Relaxed point defects in MgHgSe2 (I-42d)

Each is one defect in a periodic cell, named by the atoms that it adds and removes. Nearby atoms may have rearranged, and its site needn't be the most stable one. Unless it was free, the lattice is the bulk crystal's, which may come from another functional.

Mg in place of one Se atom (Hg12Mg13Se23, charge -3, atomic moments summing to 0.6 μB), loosely relaxed in r2SCAN+rVV10:
48
Lattice="3.005 -9.015 -6.0739 3.005 9.015 -6.0739 9.015 -3.005 6.0739" pbc="T T T"
Se 6.509 0.076 -10.113
Mg 5.867 -2.413 -9.176
Mg 5.902 2.568 -9.163
Mg 8.814 -0.316 -9.052
Se 4.548 -4.151 -7.765
Se 4.353 1.504 -7.42
Se 7.584 -1.73 -7.31
Hg 11.673 -0.228 -6.137
Mg 8.915 2.884 -6.09
Hg 5.85 5.915 -6.096
Mg 2.985 -3.197 -6.016
Hg 5.972 -0.026 -5.977
Mg 9.106 -3.134 -5.881
Hg 5.023 -5.637 -4.682
Se 4.394 -1.673 -4.484
Se 7.674 -4.581 -4.406
Se 7.575 1.475 -4.439
Se 4.226 4.677 -4.411
Se 10.487 -1.68 -4.307
Mg 8.836 5.929 -3.177
Hg 12.341 -3.693 -3.113
Hg 11.886 2.519 -3.108
Mg 8.992 -6.167 -2.962
Mg 3.018 -0.085 -3.025
Hg 6.06 -3.113 -2.871
Mg 9.001 -0.077 -2.946
Hg 5.95 3.147 -2.887
Se 1.387 -1.679 -1.774
Se 10.31 -10.614 -1.72
Se 7.247 -7.603 -1.674
Se 4.564 1.352 -1.574
Se 4.335 -4.757 -1.492
Se 7.487 -1.453 -1.374
Se 7.592 4.592 -1.43
Se 10.404 -4.786 -1.342
Se 10.345 1.376 -1.338
Hg 1.747 1.718 -0.905
Hg 9.014 -3.097 0.119
Mg 11.955 0.028 0.117
Mg 6.003 0.076 0.063
Hg 9.771 3.766 0.443
Se 10.527 -7.866 1.415
Se 7.461 1.697 1.383
Se 7.333 -4.673 1.527
Se 4.445 -1.465 1.475
Se 10.55 -1.517 1.621
Hg 8.92 0.26 3.024
Mg 8.829 -3.205 5.683
